Relaxed structures: Fm-3m Cu(100) on P212121 BaSiO3(001)

12 cells of Cu(100) on 3 of BaSiO3(001), with [01-3] along [010]; the film is strained by +4.4% and −4.2% in the plane and +0.5% along its normal. The learned potential PET-MAD placed the film on the substrate, for up to three pairs of terminations. DFT then relaxed up to 6 Å on each side of the interface, with the rest of the substrate held and the rest of the film rigid, and the same atoms of each slab alone.

The interface (Ba18Cu84O54Si18), relaxed in r2SCAN+rVV10:
174
Lattice="0 5.5765 0 -13.7083 0 0 0 0 43.2" pbc="T T F"
O -10.235 2.272 6.953
O -5.666 2.272 6.953
O -1.097 2.272 6.953
Ba -12.45 3.793 7.243
Ba -7.881 3.793 7.243
Ba -3.311 3.793 7.243
O -10.241 5.154 7.74
O -5.672 5.154 7.74
O -1.102 5.154 7.74
Si -9.937 1.128 8.009
Si -5.368 1.128 8.009
Si -0.798 1.128 8.009
O -12.868 1.173 8.39
O -8.299 1.173 8.39
O -3.729 1.173 8.39
O -10.582 1.515 9.519
O -6.013 1.515 9.519
O -1.443 1.515 9.519
Si -12.206 1.656 9.838
Si -7.636 1.656 9.838
Si -3.067 1.656 9.838
O -12.503 3.227 10.027
O -7.934 3.227 10.027
O -3.364 3.227 10.027
Ba -10.164 4.535 10.693
Ba -5.594 4.535 10.693
Ba -1.025 4.535 10.693
O -12.549 0.664 11.042
O -7.98 0.664 11.042
O -3.41 0.664 11.042
O -10.297 3.43 13.077
O -5.727 3.43 13.077
O -1.158 3.43 13.077
Ba -12.654 1.756 13.4
Ba -8.085 1.756 13.4
Ba -3.515 1.756 13.4
O -10.31 0.448 13.987
O -5.74 0.448 13.987
O -1.171 0.448 13.987
Si -10.61 4.471 14.251
Si -6.04 4.471 14.251
Si -1.471 4.471 14.251
O -12.232 4.358 14.619
O -7.663 4.358 14.619
O -3.093 4.358 14.619
O -9.948 4.007 15.709
O -5.378 4.007 15.709
O -0.809 4.007 15.709
Si -12.895 3.893 16.077
Si -8.325 3.893 16.077
Si -3.756 3.893 16.077
O -12.595 2.341 16.341
O -8.025 2.341 16.341
O -3.456 2.341 16.341
Ba -10.37 1.032 16.928
Ba -5.8 1.032 16.928
Ba -1.231 1.032 16.928
O -12.582 4.935 17.251
O -8.012 4.935 17.251
O -3.443 4.935 17.251
O -10.162 2.091 19.334
O -5.649 2.11 19.319
O -1.05 2.119 19.298
Ba -12.451 3.748 19.591
Ba -7.881 3.747 19.591
Ba -3.313 3.757 19.555
O -1.097 5.085 20.12
O -10.233 5.066 20.169
O -5.672 5.083 20.155
Si -0.768 1.04 20.444
Si -9.897 1.022 20.494
Si -5.351 1.043 20.471
O -12.86 1.07 20.843
O -8.295 1.046 20.944
O -3.732 1.086 20.863
O -10.584 1.459 21.948
O -6.004 1.473 21.947
O -1.441 1.476 21.909
Si -12.212 1.569 22.308
Si -3.058 1.701 22.264
O -3.313 3.286 22.268
Si -7.616 1.641 22.358
O -12.51 3.136 22.439
O -7.895 3.22 22.401
Ba -10.157 4.404 22.979
Ba -5.535 4.45 22.965
Ba -0.989 4.455 22.975
O -12.531 0.488 23.447
O -7.926 0.7 23.625
O -3.424 0.832 23.552
Cu -12.488 0.057 25.509
Cu -3.461 1.673 25.461
Cu -6.848 0.419 25.62
Cu -9.136 1.328 25.607
Cu -1.127 0.88 25.796
Cu -11.378 2.341 25.762
Cu -5.702 2.711 25.8
Cu -13.69 3.183 25.829
Cu -7.977 3.634 25.793
Cu -2.28 4.052 25.862
Cu -10.245 4.571 25.909
Cu -4.562 4.965 25.862
Cu -2.853 0.196 27.487
Cu -10.829 0.67 27.475
Cu -5.139 1.068 27.475
Cu -13.091 1.529 27.486
Cu -7.402 1.984 27.486
Cu -1.691 2.44 27.524
Cu -9.667 2.896 27.497
Cu -3.972 3.294 27.471
Cu -11.997 3.947 27.473
Cu -6.29 4.365 27.481
Cu -0.544 4.848 27.485
Cu -8.538 5.324 27.486
Cu -6.829 0.388 29.287
Cu -1.118 0.849 29.296
Cu -9.119 1.319 29.294
Cu -3.417 1.769 29.293
Cu -11.405 2.274 29.267
Cu -5.699 2.713 29.267
Cu -13.689 3.184 29.262
Cu -7.977 3.646 29.264
Cu -2.265 4.111 29.26
Cu -10.255 4.576 29.255
Cu -4.548 5.009 29.253
Cu -12.535 5.512 29.286
Cu -2.835 0.158 31.052
Cu -10.832 0.622 31.052
Cu -5.12 1.087 31.052
Cu -13.116 1.552 31.052
Cu -7.405 2.017 31.052
Cu -1.693 2.481 31.052
Cu -9.689 2.946 31.052
Cu -3.978 3.411 31.052
Cu -11.974 3.875 31.052
Cu -6.262 4.34 31.052
Cu -0.55 4.805 31.052
Cu -8.547 5.269 31.052
Cu -6.832 0.391 32.814
Cu -1.12 0.856 32.814
Cu -9.116 1.32 32.814
Cu -3.405 1.785 32.814
Cu -11.401 2.25 32.814
Cu -5.689 2.714 32.814
Cu -13.686 3.179 32.814
Cu -7.974 3.644 32.814
Cu -2.262 4.109 32.814
Cu -10.259 4.573 32.814
Cu -4.547 5.038 32.814
Cu -12.543 5.503 32.814
Cu -2.837 0.157 34.599
Cu -10.834 0.622 34.599
Cu -5.122 1.086 34.599
Cu -13.118 1.551 34.599
Cu -7.407 2.016 34.599
Cu -1.695 2.48 34.599
Cu -9.691 2.945 34.599
Cu -3.98 3.41 34.599
Cu -11.976 3.874 34.599
Cu -6.264 4.339 34.599
Cu -0.553 4.804 34.599
Cu -8.549 5.269 34.599
Cu -6.835 0.389 36.325
Cu -1.123 0.853 36.325
Cu -9.119 1.318 36.325
Cu -3.407 1.783 36.325
Cu -11.404 2.248 36.325
Cu -5.692 2.712 36.325
Cu -13.689 3.177 36.325
Cu -7.977 3.642 36.325
Cu -2.265 4.106 36.325
Cu -10.261 4.571 36.325
Cu -4.55 5.036 36.325
Cu -12.546 5.501 36.325

The strained slab of Fm-3m Cu(100) alone (Cu84), relaxed in r2SCAN+rVV10:
84
Lattice="0 5.5765 0 -13.7083 0 0 0 0 24" pbc="T T F"
Cu -6.819 0.411 6.727
Cu -1.109 0.87 6.725
Cu -9.106 1.332 6.727
Cu -3.393 1.799 6.728
Cu -11.39 2.262 6.728
Cu -5.679 2.726 6.726
Cu -13.675 3.191 6.727
Cu -7.963 3.659 6.726
Cu -2.25 4.122 6.728
Cu -10.248 4.587 6.727
Cu -4.535 5.051 6.726
Cu -12.532 5.516 6.726
Cu -2.824 0.172 8.455
Cu -10.82 0.637 8.456
Cu -5.108 1.101 8.456
Cu -13.105 1.566 8.456
Cu -7.393 2.033 8.457
Cu -1.681 2.495 8.457
Cu -9.677 2.96 8.455
Cu -3.966 3.426 8.457
Cu -11.961 3.891 8.456
Cu -6.25 4.356 8.454
Cu -0.539 4.82 8.455
Cu -8.535 5.284 8.456
Cu -6.821 0.406 10.239
Cu -1.109 0.87 10.239
Cu -9.105 1.335 10.239
Cu -3.393 1.799 10.239
Cu -11.39 2.264 10.239
Cu -5.677 2.729 10.239
Cu -13.674 3.194 10.239
Cu -7.962 3.659 10.241
Cu -2.252 4.122 10.24
Cu -10.248 4.588 10.24
Cu -4.536 5.053 10.24
Cu -12.532 5.516 10.239
Cu -2.821 0.172 12.001
Cu -10.817 0.637 12.001
Cu -5.106 1.102 12.001
Cu -13.102 1.567 12.001
Cu -7.39 2.031 12.001
Cu -1.679 2.496 12.001
Cu -9.675 2.961 12.001
Cu -3.963 3.425 12.001
Cu -11.96 3.89 12.001
Cu -6.248 4.355 12.001
Cu -0.536 4.819 12.001
Cu -8.533 5.284 12.001
Cu -6.817 0.406 13.763
Cu -1.106 0.87 13.763
Cu -9.102 1.335 13.763
Cu -3.39 1.8 13.763
Cu -11.387 2.264 13.763
Cu -5.675 2.729 13.763
Cu -13.672 3.194 13.763
Cu -7.96 3.659 13.763
Cu -2.248 4.123 13.763
Cu -10.245 4.588 13.763
Cu -4.533 5.053 13.763
Cu -12.529 5.517 13.763
Cu -2.823 0.172 15.548
Cu -10.819 0.636 15.548
Cu -5.108 1.101 15.548
Cu -13.104 1.566 15.548
Cu -7.393 2.03 15.548
Cu -1.681 2.495 15.548
Cu -9.677 2.96 15.548
Cu -3.965 3.425 15.548
Cu -11.962 3.889 15.548
Cu -6.25 4.354 15.548
Cu -0.538 4.819 15.548
Cu -8.535 5.283 15.548
Cu -6.82 0.403 17.275
Cu -1.108 0.868 17.275
Cu -9.105 1.333 17.275
Cu -3.393 1.798 17.275
Cu -11.39 2.262 17.275
Cu -5.678 2.727 17.275
Cu -13.674 3.192 17.275
Cu -7.963 3.656 17.275
Cu -2.251 4.121 17.275
Cu -10.247 4.586 17.275
Cu -4.535 5.051 17.275
Cu -12.532 5.515 17.275
